Relaxed structures from a DFT study of ZrCl4 adsorbed on amorphous Al2O3 with 7.2 F per nm²

They can include metastable forms and reference structures, such as a clean host or a free molecule. Learned potentials proposed many of the starting structures, and made any amorphous part.

A slab (Al36Cl4F8H6O53Zr), relaxed in r2SCAN+rVV10 with the first 52 atoms held:
108
Lattice="10.3634 0 0 -0.0736 10.699 0 0 0 32" pbc="T T F"
H 0.559 4.656 5
H 9.607 0.713 5.199
H 5.632 10.403 5.731
O 0.467 5.129 5.829
O 9.748 10.666 5.761
H 9.216 6.821 6.071
O 5.081 10.394 6.52
H 5.85 3.325 6.611
H 1.074 0.032 6.696
O 8.667 6.339 6.703
O 9.895 2.857 6.856
O 7.309 9.059 6.923
O 7.394 1.112 7.008
O 5.21 2.731 7.013
O 2.407 3.369 7.13
Al 9.449 4.684 7.081
Al 1.776 5.05 7.104
O 2.843 6.349 7.106
Al 8.641 10.293 7.097
O 1.708 0.529 7.281
Al 1.059 2.227 7.485
Al 5.694 1.061 7.626
O 7.882 4.029 7.639
O 9.609 8.793 7.656
Al 8.473 2.212 7.85
Al 5.698 9.097 7.78
Al 8.071 7.673 7.858
O 3.776 9.044 8.201
Al 3.864 3.176 8.336
O 0.419 4.942 8.326
O 9.387 0.712 8.424
Al 3.141 7.388 8.432
O 4.031 1.361 8.509
O 6.329 7.542 8.528
Al 2.936 10.63 8.5
O 5.972 10.427 8.972
Al 6.879 4.149 9.114
O 0.801 2.328 9.245
O 5.134 4.168 9.174
Al 10.305 8.272 9.16
O 1.593 7.613 9.329
O 9.011 7.104 9.36
O 7.605 2.534 9.503
O 2.728 4.054 9.619
Al 0.226 0.58 9.739
O 4.096 6.629 9.674
Al 0.954 4.024 9.782
O 1.936 10.629 9.955
O 7.274 5.504 10.122
Al 5.875 6.843 10.183
O 9.971 9.604 10.252
Al 4.009 4.947 10.604
Al 8.88 5.926 10.694
Al 5.855 10.18 10.683
O 10.082 4.618 10.908
Al 1.998 7.239 11.049
Al 8.121 1.906 11.072
O 9.776 1.291 11.194
O 6.345 8.46 11.165
O 6.925 0.679 11.519
O 2.493 5.635 11.584
O 5.216 5.891 11.629
O 0.307 7.479 11.688
Al 2.592 10.489 11.699
O 4.469 10.611 11.728
O 4.779 3.224 11.881
Al 10.121 9.177 11.898
O 7.956 3.393 12.03
O 2.75 8.572 11.955
O 2.221 1.505 12.244
O 8.593 6.003 12.498
O 0.899 10.238 12.621
Al 0.378 1.25 12.736
Al 6.311 3.475 12.776
Al 9.501 4.334 12.779
Al 7.032 8.477 12.838
Al 3.474 2.538 12.896
F 0.282 2.998 12.986
O 8.817 8.719 12.971
Al 5.837 0.629 13.075
Al 2.217 5.259 13.346
Al 5.087 6.128 13.353
Al 9.964 6.986 13.36
O 0.496 5.457 13.489
Al 2.724 8.217 13.707
O 6.71 9.96 13.736
O 9.257 1.041 13.824
F 4.324 1.288 13.837
O 6.64 2.068 13.805
O 2.936 3.83 13.832
O 6.449 7.171 13.811
O 6.065 4.771 13.915
O 3.425 6.597 13.869
F 1.042 7.927 14.145
Al 7.539 5.71 14.391
O 8.633 4.119 14.452
F 3.454 9.47 14.479
Al 8.376 10.273 14.503
Al 8.135 2.248 14.812
F 8.949 6.79 14.785
F 9.253 9.284 15.493
F 7.761 0.676 15.693
Cl 0.208 2.402 16.215
F 7.698 2.944 16.394
Cl 7.181 5.816 16.652
Cl 0.674 5.871 16.798
Zr 9.263 4.322 16.858
Cl 9.022 4.011 19.138

A slab (Al36Cl4F8H6O53Zr), relaxed in r2SCAN+rVV10 with the first 52 atoms held:
108
Lattice="10.3634 0 0 -0.0736 10.699 0 0 0 32" pbc="T T F"
H 0.559 4.656 5
H 9.607 0.713 5.199
H 5.632 10.403 5.731
O 0.467 5.129 5.829
O 9.748 10.666 5.761
H 9.216 6.821 6.071
O 5.081 10.394 6.52
H 5.85 3.325 6.611
H 1.074 0.032 6.696
O 8.667 6.339 6.703
O 9.895 2.857 6.856
O 7.309 9.059 6.923
O 7.394 1.112 7.008
O 5.21 2.731 7.013
O 2.407 3.369 7.13
Al 9.449 4.684 7.081
Al 1.776 5.05 7.104
O 2.843 6.349 7.106
Al 8.641 10.293 7.097
O 1.708 0.529 7.281
Al 1.059 2.227 7.485
Al 5.694 1.061 7.626
O 7.882 4.029 7.639
O 9.609 8.793 7.656
Al 8.473 2.212 7.85
Al 5.698 9.097 7.78
Al 8.071 7.673 7.858
O 3.776 9.044 8.201
Al 3.864 3.176 8.336
O 0.419 4.942 8.326
O 9.387 0.712 8.424
Al 3.141 7.388 8.432
O 4.031 1.361 8.509
O 6.329 7.542 8.528
Al 2.936 10.63 8.5
O 5.972 10.427 8.972
Al 6.879 4.149 9.114
O 0.801 2.328 9.245
O 5.134 4.168 9.174
Al 10.305 8.272 9.16
O 1.593 7.613 9.329
O 9.011 7.104 9.36
O 7.605 2.534 9.503
O 2.728 4.054 9.619
Al 0.226 0.58 9.739
O 4.096 6.629 9.674
Al 0.954 4.024 9.782
O 1.936 10.629 9.955
O 7.274 5.504 10.122
Al 5.875 6.843 10.183
O 9.971 9.604 10.252
Al 4.009 4.947 10.604
Al 8.873 5.951 10.678
Al 5.869 10.113 10.659
O 10.054 4.613 10.88
Al 8.107 1.879 11.069
Al 2.006 7.196 11.056
O 9.771 1.262 11.25
O 6.371 8.44 11.204
O 6.887 0.666 11.455
O 2.505 5.573 11.632
O 5.227 5.854 11.616
O 4.423 10.583 11.626
O 0.321 7.447 11.662
Al 2.561 10.475 11.67
Al 10.116 9.157 11.899
O 2.757 8.539 11.953
O 4.81 3.149 12.123
O 7.93 3.333 12.061
O 2.207 1.522 12.163
O 8.587 5.975 12.48
O 0.91 10.216 12.609
Al 9.513 4.323 12.677
Al 0.416 1.227 12.822
Al 5.663 0.6 12.913
Al 7.096 8.566 12.937
Al 3.413 2.483 12.967
F 0.334 3.034 12.963
Al 6.391 3.317 13.011
O 8.87 8.569 12.953
Al 5.159 6.118 13.332
Al 2.211 5.27 13.442
O 0.486 5.473 13.449
Al 9.963 7.016 13.367
Al 2.783 8.179 13.698
O 6.568 10.041 13.678
F 4.216 1.163 13.813
O 3.496 6.552 13.825
O 6.512 7.162 13.795
O 6.608 1.799 13.863
O 9.328 1.29 14.001
O 2.756 3.718 14.005
O 6.134 4.774 13.968
Al 7.662 5.72 14.111
F 1.089 7.912 14.152
O 8.651 4.2 14.333
F 3.611 9.347 14.492
Al 7.748 0.546 14.644
F 8.924 6.756 14.848
Al 9.194 2.728 15.084
Cl 1.746 1.027 15.263
F 8.129 10.072 15.734
F 7.995 1.934 16.011
F 0.157 3.265 15.989
Zr 2.385 3.215 16.245
Cl 2.025 5.611 16.287
Cl 4.723 3.006 16.423
Cl 1.93 2.723 18.482

A slab (Al36Cl4F8H6O53Zr), relaxed in r2SCAN+rVV10 with the first 52 atoms held:
108
Lattice="10.3634 0 0 -0.0736 10.699 0 0 0 32" pbc="T T F"
H 0.559 4.656 5
H 9.607 0.713 5.199
H 5.632 10.403 5.731
O 0.467 5.129 5.829
O 9.748 10.666 5.761
H 9.216 6.821 6.071
O 5.081 10.394 6.52
H 5.85 3.325 6.611
H 1.074 0.032 6.696
O 8.667 6.339 6.703
O 9.895 2.857 6.856
O 7.309 9.059 6.923
O 7.394 1.112 7.008
O 5.21 2.731 7.013
O 2.407 3.369 7.13
Al 9.449 4.684 7.081
Al 1.776 5.05 7.104
O 2.843 6.349 7.106
Al 8.641 10.293 7.097
O 1.708 0.529 7.281
Al 1.059 2.227 7.485
Al 5.694 1.061 7.626
O 7.882 4.029 7.639
O 9.609 8.793 7.656
Al 8.473 2.212 7.85
Al 5.698 9.097 7.78
Al 8.071 7.673 7.858
O 3.776 9.044 8.201
Al 3.864 3.176 8.336
O 0.419 4.942 8.326
O 9.387 0.712 8.424
Al 3.141 7.388 8.432
O 4.031 1.361 8.509
O 6.329 7.542 8.528
Al 2.936 10.63 8.5
O 5.972 10.427 8.972
Al 6.879 4.149 9.114
O 0.801 2.328 9.245
O 5.134 4.168 9.174
Al 10.305 8.272 9.16
O 1.593 7.613 9.329
O 9.011 7.104 9.36
O 7.605 2.534 9.503
O 2.728 4.054 9.619
Al 0.226 0.58 9.739
O 4.096 6.629 9.674
Al 0.954 4.024 9.782
O 1.936 10.629 9.955
O 7.274 5.504 10.122
Al 5.875 6.843 10.183
O 9.971 9.604 10.252
Al 4.009 4.947 10.604
Al 5.97 10.024 10.624
Al 8.865 5.95 10.673
O 10.014 4.618 10.82
Al 8.147 1.791 11.05
Al 1.966 7.352 11.041
O 6.402 8.378 11.226
O 9.836 1.216 11.296
O 2.377 5.735 11.366
O 7.038 0.482 11.503
O 4.49 10.5 11.497
O 5.261 5.784 11.586
O 0.314 7.521 11.701
Al 2.637 10.414 11.682
Al 10.058 9.224 11.941
O 2.818 8.539 12.045
O 8.149 3.113 12.193
O 2.493 1.434 12.306
F 0.661 3.119 12.499
O 8.663 5.902 12.494
O 3.584 3.968 12.572
Al 9.634 4.252 12.633
O 0.952 10.233 12.579
Al 0.71 1.308 12.729
Al 5.616 0.475 12.818
O 5.571 2.241 12.933
Al 2.314 5.118 13.003
Al 7.059 8.511 12.999
O 8.833 8.541 12.979
Al 3.764 2.328 13.188
Al 5.147 5.819 13.316
O 0.614 5.373 13.419
Al 10.052 6.953 13.356
Al 7.019 3.053 13.598
O 3.463 6.312 13.799
O 6.481 7.025 13.755
Al 2.867 7.987 13.753
O 6.466 10.007 13.781
F 4.173 0.635 13.91
O 6.249 4.613 14.047
Al 7.706 5.689 14.079
F 1.146 7.819 14.182
O 8.675 4.082 14.319
O 0.17 1.601 14.411
O 7.662 1.781 14.737
F 3.881 8.877 14.674
F 9.006 6.655 14.834
Al 9.224 2.586 15.189
Al 7.085 0.145 15.311
Cl 3.103 2.978 15.309
F 0.172 3.543 16.007
Cl 8.429 9.512 16.125
F 5.783 0.516 16.256
Cl 1.748 10.114 16.348
Zr 1.182 1.647 16.363
F 9.466 1.602 16.714
Cl 1.742 2.317 18.53

A slab (Al36F8H6O53), relaxed in r2SCAN+rVV10 with the first 52 atoms held:
103
Lattice="10.3634 0 0 -0.0736 10.699 0 0 0 28" pbc="T T F"
H 0.559 4.656 5
H 9.607 0.713 5.199
H 5.632 10.403 5.731
O 0.467 5.129 5.829
O 9.748 10.666 5.761
H 9.216 6.821 6.071
O 5.081 10.394 6.52
H 5.85 3.325 6.611
H 1.074 0.032 6.696
O 8.667 6.339 6.703
O 9.895 2.857 6.856
O 7.309 9.059 6.923
O 7.394 1.112 7.008
O 5.21 2.731 7.013
O 2.407 3.369 7.13
Al 9.449 4.684 7.081
Al 1.776 5.05 7.104
O 2.843 6.349 7.106
Al 8.641 10.293 7.097
O 1.708 0.529 7.281
Al 1.059 2.227 7.485
Al 5.694 1.061 7.626
O 7.882 4.029 7.639
O 9.609 8.793 7.656
Al 8.473 2.212 7.85
Al 5.698 9.097 7.78
Al 8.071 7.673 7.858
O 3.776 9.044 8.201
Al 3.864 3.176 8.336
O 0.419 4.942 8.326
O 9.387 0.712 8.424
Al 3.141 7.388 8.432
O 4.031 1.361 8.509
O 6.329 7.542 8.528
Al 2.936 10.63 8.5
O 5.972 10.427 8.972
Al 6.879 4.149 9.114
O 0.801 2.328 9.245
O 5.134 4.168 9.174
Al 10.305 8.272 9.16
O 1.593 7.613 9.329
O 9.011 7.104 9.36
O 7.605 2.534 9.503
O 2.728 4.054 9.619
Al 0.226 0.58 9.739
O 4.096 6.629 9.674
Al 0.954 4.024 9.782
O 1.936 10.629 9.955
O 7.274 5.504 10.122
Al 5.875 6.843 10.183
O 9.971 9.604 10.252
Al 4.009 4.947 10.604
Al 8.891 5.921 10.692
Al 5.859 10.19 10.685
O 10.08 4.604 10.928
Al 1.996 7.238 11.046
Al 8.127 1.908 11.071
O 9.779 1.299 11.185
O 6.352 8.507 11.222
O 6.894 0.722 11.525
O 2.483 5.63 11.586
O 5.225 5.908 11.632
O 0.318 7.463 11.699
Al 2.599 10.486 11.669
O 4.461 10.647 11.716
O 4.66 3.318 11.812
O 2.811 8.543 11.929
Al 10.101 9.182 11.919
O 7.895 3.414 11.976
O 2.188 1.523 12.198
O 8.558 5.971 12.503
Al 6.223 3.583 12.629
O 0.997 10.172 12.556
Al 0.398 1.184 12.728
Al 9.461 4.273 12.819
Al 3.398 2.578 12.868
Al 7.052 8.61 12.925
Al 5.768 0.705 13.037
O 8.828 8.575 12.951
F 0.212 2.943 13.068
Al 2.167 5.272 13.337
Al 5.036 6.22 13.346
Al 9.916 7.006 13.378
O 0.441 5.458 13.529
Al 2.666 8.253 13.68
O 9.458 0.734 13.775
F 4.229 1.307 13.803
O 6.453 2.214 13.758
O 2.873 3.841 13.847
O 6.423 7.24 13.812
O 6.694 10.126 13.806
O 6.026 4.843 13.864
O 3.37 6.625 13.873
Al 7.568 5.771 14.105
F 0.995 7.939 14.185
O 8.445 4.18 14.397
F 3.418 9.47 14.49
Al 8.225 10.654 14.713
F 8.854 6.761 14.848
Al 7.383 2.932 15.101
F 7.861 1.358 15.752
F 8.557 9.427 15.765
F 6.64 3.634 16.396
